Relaxed structures: P212121 GeF2(100) on Pna21 ZnSiN2(010)

2 cells of GeF2(100) on 3 of ZnSiN2(010), with [010] along [001]; the film is strained by −1.4% and −1.4% in the plane and +2.1% along its normal. The learned potential PET-MAD placed the film on the substrate, for up to three pairs of terminations. DFT then relaxed up to 6 Å on each side of the interface, with the rest of the substrate held and the rest of the film rigid, and the same atoms of each slab alone.

The interface (72 F, 36 Ge, 72 N, 36 Si and 36 Zn atoms), relaxed in r2SCAN+rVV10:
252
Lattice="5.0186 0 0 0 15.6866 0 0 0 53.76" pbc="T T F"
N 3.021 2.119 6.95
N 3.021 7.348 6.95
N 3.021 12.576 6.95
Zn 4.898 2.077 7.243
Zn 4.898 7.306 7.243
Zn 4.898 12.535 7.243
N 0.799 0.33 7.349
N 0.799 5.558 7.349
N 0.799 10.787 7.349
Si 2.425 0.675 7.456
Si 2.425 5.904 7.456
Si 2.425 11.133 7.456
N 3.295 4.924 8.54
N 3.295 10.153 8.54
N 3.295 15.382 8.54
Zn 2.499 3.094 8.632
Zn 2.499 8.323 8.632
Zn 2.499 13.551 8.632
Si 0.018 4.845 8.704
Si 0.018 10.074 8.704
Si 0.018 15.302 8.704
N 0.479 3.181 8.879
N 0.479 8.41 8.879
N 0.479 13.639 8.879
N 0.472 0.561 10.12
N 0.472 5.79 10.12
N 0.472 11.019 10.12
Zn 2.509 0.447 10.321
Si 5.011 2.239 10.277
Zn 2.509 5.676 10.321
Si 5.011 7.468 10.277
Zn 2.509 10.905 10.321
Si 5.011 12.697 10.277
N 3.272 2.33 10.424
N 3.272 7.559 10.424
N 3.272 12.788 10.424
N 0.766 2.91 11.675
N 0.766 8.138 11.675
N 0.766 13.367 11.675
Si 2.505 2.994 11.829
Zn 0 4.793 11.837
Si 2.505 8.223 11.829
Zn 0 10.021 11.837
Si 2.505 13.451 11.829
Zn 0 15.25 11.837
N 2.985 4.665 12
N 2.985 9.894 12
N 2.985 15.123 12
N 2.985 2.051 13.226
N 2.985 7.28 13.226
N 2.985 12.509 13.226
Si 2.506 0.38 13.393
Zn 0 2.178 13.397
Si 2.506 5.609 13.393
Zn 0 7.407 13.397
Si 2.506 10.838 13.393
Zn 0 12.636 13.397
N 0.771 0.291 13.557
N 0.771 5.52 13.557
N 0.771 10.749 13.557
N 3.28 4.938 14.791
N 3.28 10.166 14.791
N 3.28 15.395 14.791
Zn 2.51 3.051 14.951
Si 5.015 4.849 14.955
Zn 2.51 8.28 14.951
Si 5.015 10.078 14.955
Zn 2.51 13.509 14.951
Si 5.015 15.307 14.955
N 0.476 3.178 15.122
N 0.476 8.407 15.122
N 0.476 13.636 15.122
N 0.476 0.563 16.348
N 0.476 5.792 16.348
N 0.476 11.021 16.348
Zn 2.51 0.436 16.519
Si 5.015 2.235 16.515
Zn 2.51 5.665 16.519
Si 5.015 7.463 16.515
Zn 2.51 10.894 16.519
Si 5.015 12.692 16.515
N 3.28 2.323 16.679
N 3.28 7.552 16.679
N 3.28 12.781 16.679
N 0.771 2.906 17.913
N 0.771 8.134 17.913
N 0.771 13.363 17.913
Si 2.506 2.994 18.077
Zn 0 4.792 18.073
Si 2.506 8.223 18.077
Zn 0 10.021 18.073
Si 2.506 13.452 18.077
Zn 0 15.25 18.073
N 2.985 4.665 18.245
N 2.985 9.894 18.245
N 2.985 15.123 18.245
N 2.99 2.058 19.479
N 2.987 7.274 19.467
N 2.988 12.515 19.472
Si 2.505 5.604 19.63
Zn 5.016 7.397 19.624
Si 2.508 10.846 19.631
Zn 0 12.654 19.642
Si 2.507 0.382 19.654
Zn 0.005 2.181 19.652
N 0.766 0.301 19.81
N 0.77 5.513 19.794
N 0.771 10.762 19.79
N 3.281 4.932 21.03
N 3.286 10.161 21.026
N 3.275 15.425 21.068
Zn 2.516 3.028 21.224
Si 0 4.843 21.191
Zn 2.506 8.288 21.167
Si 0.004 10.074 21.18
Zn 2.506 13.538 21.185
Si 5.014 15.325 21.222
N 0.474 8.399 21.319
N 0.474 3.174 21.388
N 0.465 13.64 21.356
N 0.484 0.579 22.629
N 0.483 5.81 22.571
N 0.487 11.011 22.585
Zn 2.506 5.714 22.693
Si 0.023 7.486 22.746
Zn 2.505 10.89 22.721
Si 0.019 2.245 22.82
Si 0.008 12.688 22.763
Zn 2.512 0.449 22.901
N 3.304 7.584 22.918
N 3.281 12.729 22.903
N 3.297 2.37 23.011
N 0.799 8.215 24.072
N 0.779 13.376 24.122
N 0.789 2.944 24.201
Zn 4.965 4.731 24.22
Si 2.46 8.31 24.238
Si 2.449 13.592 24.164
Si 2.47 3.145 24.31
Zn 4.991 9.963 24.269
Zn 4.911 15.139 24.291
N 2.993 4.793 24.479
N 3.033 9.906 24.548
N 3.002 15.106 24.536
Ge 2.53 6.195 25.627
Ge 2.607 11.403 25.641
F 3.002 2.404 25.701
F 0.721 5.794 25.725
F 0.836 10.84 25.957
Ge 4.851 1.43 26.392
F 4.629 8.466 27.245
F 0.251 2.898 27.254
F 2.752 5.626 27.281
F 3.18 10.66 27.276
F 2.052 13.079 27.466
F 3.652 0.906 27.81
Ge 0.449 13.687 28.049
Ge 4.766 9.909 28.273
F 1.285 15.442 28.547
Ge 0.241 6.095 28.563
F 1.315 7.541 29.3
F 3.281 9.275 29.4
Ge 2.751 0.577 29.599
F 0.83 12.997 29.728
F 3.539 14.683 29.733
F 0.799 5.003 29.912
F 3.83 6.758 29.865
Ge 2.677 12.056 30.611
Ge 2.795 4.068 30.692
Ge 2.71 8.012 30.752
F 1.513 10.711 31.246
F 1.554 2.949 31.451
F 4.846 0.946 31.585
F 4.781 8.72 31.594
F 2.393 5.39 31.94
F 2.236 13.15 32.003
F 4.056 3.379 32.159
F 4.056 11.222 32.159
Ge 0.2 2.117 32.915
Ge 0.268 6.06 32.877
Ge 0.2 9.96 32.915
Ge 0.268 13.904 32.877
F 1.44 7.321 33.628
F 1.44 15.164 33.628
F 3.26 1.378 33.794
F 3.26 9.221 33.794
F 0.751 4.903 34.239
F 0.751 12.746 34.239
F 3.942 6.791 34.417
F 3.942 14.635 34.417
Ge 2.712 4.139 35.137
Ge 2.712 11.982 35.137
Ge 2.776 0.217 35.158
Ge 2.776 8.061 35.158
F 1.552 2.872 35.887
F 1.552 10.715 35.887
F 4.733 0.971 36.047
F 4.733 8.814 36.047
F 2.225 5.292 36.503
F 2.225 13.135 36.503
F 4.056 3.379 36.663
F 4.056 11.222 36.663
Ge 0.2 2.117 37.419
Ge 0.268 6.06 37.381
Ge 0.2 9.96 37.419
Ge 0.268 13.904 37.381
F 1.44 7.321 38.132
F 1.44 15.164 38.132
F 3.26 1.378 38.298
F 3.26 9.221 38.298
F 0.751 4.903 38.743
F 0.751 12.746 38.743
F 3.942 6.791 38.921
F 3.942 14.635 38.921
Ge 2.712 4.139 39.64
Ge 2.712 11.982 39.64
Ge 2.776 0.217 39.662
Ge 2.776 8.061 39.662
F 1.552 2.872 40.391
F 1.552 10.715 40.391
F 4.733 0.971 40.551
F 4.733 8.814 40.551
F 2.257 5.359 40.939
F 2.257 13.202 40.939
F 4.069 3.391 41.301
F 4.069 11.235 41.301
Ge 0.243 2.111 41.928
Ge 0.243 9.954 41.928
Ge 0.283 6.007 42.077
Ge 0.283 13.85 42.077
F 1.525 7.217 42.846
F 1.525 15.06 42.846
F 3.365 1.251 43.057
F 3.365 9.095 43.057
F 0.836 4.709 43.231
F 0.836 12.552 43.231
F 4.013 6.63 43.734
F 4.013 14.474 43.734
Ge 2.782 0.07 44.353
Ge 2.782 7.913 44.353
Ge 2.819 4.131 44.516
Ge 2.819 11.974 44.516
F 1.442 2.846 45.193
F 1.442 10.69 45.193
F 4.748 0.913 45.599
F 2.204 5.347 45.638
F 4.748 8.756 45.599
F 2.204 13.19 45.638
F 3.971 3.363 46.168
F 3.971 11.206 46.168
Ge 0.358 2.231 46.672
Ge 0.358 10.074 46.672

The strained slab of P212121 GeF2(100) alone (72 F and 36 Ge atoms), relaxed in r2SCAN+rVV10:
108
Lattice="5.0186 0 0 0 15.6866 0 0 0 34.56" pbc="T T F"
Ge 2.906 3.962 7.079
Ge 2.904 11.797 7.08
F 1.529 2.841 7.627
F 1.533 10.673 7.634
F 4.777 0.849 8.096
F 4.776 8.696 8.111
F 2.299 5.282 8.171
F 2.293 13.116 8.165
F 4.023 3.382 8.543
F 4.025 11.22 8.542
Ge 0.309 2.055 9.264
Ge 0.333 6.124 9.285
Ge 0.312 9.901 9.275
Ge 0.337 13.973 9.281
F 1.551 15.235 9.946
F 1.545 7.381 9.953
F 3.36 1.491 10.389
F 3.357 9.336 10.393
F 0.861 4.921 10.601
F 0.869 12.766 10.591
F 4.068 6.826 10.803
F 4.066 14.675 10.794
Ge 2.855 0.196 11.581
Ge 2.75 4.109 11.632
Ge 2.854 8.039 11.586
Ge 2.747 11.956 11.636
F 1.578 2.841 12.339
F 1.579 10.683 12.345
F 4.79 0.878 12.637
F 4.792 8.722 12.636
F 2.244 5.31 12.959
F 2.243 13.159 12.961
F 4.09 3.373 13.182
F 4.09 11.217 13.182
Ge 0.234 2.111 13.938
Ge 0.302 6.055 13.9
Ge 0.234 9.955 13.938
Ge 0.302 13.898 13.9
F 1.475 7.315 14.651
F 1.475 15.159 14.651
F 3.294 1.372 14.817
F 3.294 9.216 14.817
F 0.786 4.897 15.262
F 0.786 12.741 15.262
F 3.977 6.786 15.44
F 3.977 14.629 15.44
Ge 2.81 0.212 16.181
Ge 2.746 4.133 16.16
Ge 2.81 8.055 16.181
Ge 2.746 11.977 16.16
F 1.587 2.866 16.91
F 1.587 10.709 16.91
F 4.767 0.965 17.07
F 4.767 8.808 17.07
F 2.259 5.287 17.527
F 2.259 13.13 17.527
F 4.09 3.373 17.686
F 4.09 11.217 17.686
Ge 0.234 2.111 18.442
Ge 0.302 6.055 18.404
Ge 0.234 9.955 18.442
Ge 0.302 13.898 18.404
F 1.475 7.315 19.155
F 1.475 15.159 19.155
F 3.294 1.372 19.321
F 3.294 9.216 19.321
F 0.786 4.897 19.766
F 0.786 12.741 19.766
F 3.977 6.786 19.944
F 3.977 14.629 19.944
Ge 2.81 0.212 20.685
Ge 2.746 4.133 20.664
Ge 2.81 8.055 20.685
Ge 2.746 11.977 20.664
F 1.587 2.866 21.414
F 1.587 10.709 21.414
F 4.767 0.965 21.574
F 4.767 8.808 21.574
F 2.292 5.353 21.962
F 2.292 13.196 21.962
F 4.103 3.386 22.325
F 4.103 11.229 22.325
Ge 0.277 2.106 22.951
Ge 0.277 9.949 22.951
Ge 0.318 6.001 23.101
Ge 0.318 13.844 23.101
F 1.56 7.211 23.869
F 1.56 15.054 23.869
F 3.4 1.246 24.08
F 3.4 9.089 24.08
F 0.87 4.703 24.254
F 0.87 12.547 24.254
F 4.047 6.625 24.758
F 4.047 14.468 24.758
Ge 2.817 0.064 25.377
Ge 2.817 7.907 25.377
Ge 2.854 4.126 25.539
Ge 2.854 11.969 25.539
F 1.477 2.841 26.216
F 1.477 10.684 26.216
F 4.782 0.907 26.622
F 4.782 8.75 26.622
F 2.239 5.341 26.661
F 2.239 13.185 26.661
F 4.006 3.357 27.191
F 4.006 11.201 27.191
Ge 0.393 2.225 27.695
Ge 0.393 10.069 27.695

The interface (72 F, 36 Ge, 72 N, 36 Si and 36 Zn atoms), relaxed in r2SCAN+rVV10:
252
Lattice="5.0186 0 0 0 15.6866 0 0 0 53.76" pbc="T T F"
N 0.751 2.886 6.847
N 0.751 8.115 6.847
N 0.751 13.344 6.847
Zn 4.914 4.562 7.159
N 3.003 4.673 7.231
Zn 4.914 9.791 7.159
N 3.003 9.901 7.231
Zn 4.914 15.019 7.159
N 3.003 15.13 7.231
Si 2.286 3.154 7.331
Si 2.286 8.383 7.331
Si 2.286 13.612 7.331
N 3.003 2.047 8.418
N 3.003 7.276 8.418
N 3.003 12.505 8.418
Zn 5.012 2.131 8.525
Zn 5.012 7.36 8.525
Zn 5.012 12.589 8.525
Si 2.498 0.385 8.589
Si 2.498 5.614 8.589
Si 2.498 10.843 8.589
N 0.764 0.284 8.763
N 0.764 5.513 8.763
N 0.764 10.742 8.763
N 3.273 4.958 10.011
N 3.273 10.187 10.011
N 3.273 15.416 10.011
Zn 2.506 3.071 10.2
Si 5.015 4.846 10.173
Zn 2.506 8.3 10.2
Si 5.015 10.075 10.173
Zn 2.506 13.529 10.2
Si 5.015 15.304 10.173
N 0.473 3.169 10.32
N 0.473 8.397 10.32
N 0.473 13.626 10.32
N 0.478 0.561 11.563
N 0.478 5.79 11.563
N 0.478 11.019 11.563
Zn 2.509 0.439 11.738
Si 0 2.233 11.72
Zn 2.509 5.668 11.738
Si 0 7.462 11.72
Zn 2.509 10.897 11.738
Si 0 12.691 11.72
N 3.28 2.323 11.886
N 3.28 7.552 11.886
N 3.28 12.781 11.886
N 0.771 2.906 13.121
N 0.771 8.134 13.121
N 0.771 13.363 13.121
Si 2.506 2.994 13.285
Zn 0 4.792 13.281
Si 2.506 8.223 13.285
Zn 0 10.021 13.281
Si 2.506 13.452 13.285
Zn 0 15.25 13.281
N 2.985 4.665 13.452
N 2.985 9.894 13.452
N 2.985 15.123 13.452
N 2.985 2.051 14.677
N 2.985 7.28 14.677
N 2.985 12.509 14.677
Si 2.506 0.38 14.845
Zn 0 2.178 14.849
Si 2.506 5.609 14.845
Zn 0 7.407 14.849
Si 2.506 10.838 14.845
Zn 0 12.636 14.849
N 0.771 0.291 15.009
N 0.771 5.52 15.009
N 0.771 10.749 15.009
N 3.28 4.938 16.243
N 3.28 10.166 16.243
N 3.28 15.395 16.243
Zn 2.51 3.051 16.403
Si 5.015 4.849 16.407
Zn 2.51 8.28 16.403
Si 5.015 10.078 16.407
Zn 2.51 13.509 16.403
Si 5.015 15.307 16.407
N 0.476 3.178 16.574
N 0.476 8.407 16.574
N 0.476 13.636 16.574
N 0.476 0.563 17.799
N 0.476 5.792 17.799
N 0.476 11.021 17.799
Zn 2.51 0.436 17.971
Si 5.015 2.235 17.967
Zn 2.51 5.665 17.971
Si 5.015 7.463 17.967
Zn 2.51 10.894 17.971
Si 5.015 12.692 17.967
N 3.28 2.323 18.131
N 3.28 7.552 18.131
N 3.28 12.781 18.131
N 0.773 2.91 19.364
N 0.771 8.131 19.368
N 0.772 13.367 19.362
Si 2.509 3 19.529
Zn 0.007 4.795 19.524
Si 2.508 8.229 19.526
Zn 5.015 10.019 19.517
Si 2.51 13.455 19.533
Zn 5.017 15.251 19.523
N 2.995 4.669 19.707
N 2.985 9.898 19.688
N 2.987 15.129 19.696
N 2.987 2.063 20.93
N 2.995 7.282 20.924
N 2.982 12.518 20.928
Si 2.499 0.384 21.088
Zn 0.008 2.173 21.079
Si 2.507 5.612 21.096
Zn 0.013 7.403 21.089
Si 2.504 10.843 21.089
Zn 5.017 12.621 21.053
N 0.762 0.289 21.237
N 0.77 5.515 21.247
N 0.764 10.733 21.232
N 3.285 4.964 22.522
N 3.273 10.159 22.48
N 3.271 15.423 22.496
Zn 2.52 3.069 22.645
Zn 2.52 8.301 22.61
Si 0.013 4.871 22.678
Si 5.007 10.082 22.655
Zn 2.479 13.551 22.707
Si 5.005 15.334 22.669
N 0.493 3.196 22.821
N 0.494 8.413 22.843
N 0.477 13.664 22.821
Si 4.763 12.557 23.901
N 0.503 0.577 24.01
N 0.514 5.808 24.03
N 0.463 11.046 23.998
Si 4.985 2.159 24.099
Si 4.996 7.398 24.146
Zn 2.453 0.481 24.188
Zn 2.465 5.766 24.23
Zn 2.397 11.093 24.279
N 3.301 2.313 24.401
N 3.306 7.564 24.429
N 3.222 12.812 24.369
F 0.69 2.796 25.464
F 0.739 8.079 25.491
Ge 2.712 8.989 25.468
Ge 2.794 3.509 25.75
F 2.805 15.306 26.007
F 4.285 6.275 27.018
F 2.615 2.005 27.05
F 3 8.473 27.16
F 1.184 10.398 27.223
Ge 3.604 0.349 27.469
F 1.46 4.286 27.56
Ge 4.923 11.516 27.818
Ge 4.777 4.077 28.151
F 1.279 12.853 28.295
Ge 4.557 7.416 28.375
F 2.083 15.485 28.522
F 3.673 13.548 29.091
F 2.803 7.021 29.234
F 0.165 5.643 29.26
F 0.26 2.994 29.569
F 0.135 10.827 29.586
Ge 2.061 13.897 29.797
F 2.929 4.586 30.037
Ge 1.924 10.014 30.438
Ge 2.056 2.105 30.57
Ge 2.174 6.017 30.781
F 0.854 0.825 31.182
F 0.814 8.705 31.176
F 4.033 6.684 31.535
F 4.075 14.581 31.594
F 1.548 11.162 31.821
F 1.505 3.274 31.933
F 3.375 1.375 32.092
F 3.375 9.218 32.092
Ge 4.538 0.113 32.848
Ge 4.606 4.056 32.81
Ge 4.538 7.956 32.848
Ge 4.606 11.9 32.81
F 0.759 5.317 33.561
F 0.759 13.16 33.561
F 2.579 7.217 33.727
F 2.579 15.06 33.727
F 0.071 2.899 34.172
F 0.071 10.742 34.172
F 3.262 4.787 34.349
F 3.262 12.631 34.349
Ge 2.031 2.135 35.069
Ge 2.095 6.057 35.091
Ge 2.031 9.978 35.069
Ge 2.095 13.9 35.091
F 0.872 0.868 35.82
F 0.872 8.711 35.82
F 4.052 6.81 35.98
F 4.052 14.653 35.98
F 1.544 3.288 36.436
F 1.544 11.131 36.436
F 3.375 1.375 36.596
F 3.375 9.218 36.596
Ge 4.606 4.056 37.314
Ge 4.606 11.9 37.314
Ge 4.538 0.113 37.352
Ge 4.538 7.956 37.352
F 0.759 5.317 38.064
F 0.759 13.16 38.064
F 2.579 7.217 38.231
F 2.579 15.06 38.231
F 0.071 2.899 38.675
F 0.071 10.742 38.675
F 3.262 4.787 38.853
F 3.262 12.631 38.853
Ge 2.031 2.135 39.573
Ge 2.095 6.057 39.594
Ge 2.031 9.978 39.573
Ge 2.095 13.9 39.594
F 0.872 0.868 40.324
F 0.872 8.711 40.324
F 4.052 6.81 40.484
F 4.052 14.653 40.484
F 1.577 3.355 40.872
F 1.577 11.198 40.872
F 3.388 1.387 41.234
F 3.388 9.231 41.234
Ge 4.581 0.107 41.86
Ge 4.581 7.95 41.86
Ge 4.621 4.003 42.01
Ge 4.621 11.846 42.01
F 0.844 5.213 42.779
F 0.844 13.056 42.779
F 2.685 7.091 42.99
F 2.685 14.934 42.99
F 0.155 2.705 43.164
F 0.155 10.548 43.164
F 3.332 4.626 43.667
F 3.332 12.47 43.667
Ge 2.101 5.909 44.286
Ge 2.101 13.752 44.286
Ge 2.139 2.127 44.449
Ge 2.139 9.97 44.449
F 0.762 0.843 45.126
F 0.762 8.686 45.126
F 4.067 6.752 45.532
F 4.067 14.595 45.532
F 1.523 3.343 45.571
F 1.523 11.186 45.571
F 3.291 1.359 46.101
F 3.291 9.202 46.101
Ge 4.696 0.227 46.604
Ge 4.696 8.07 46.604
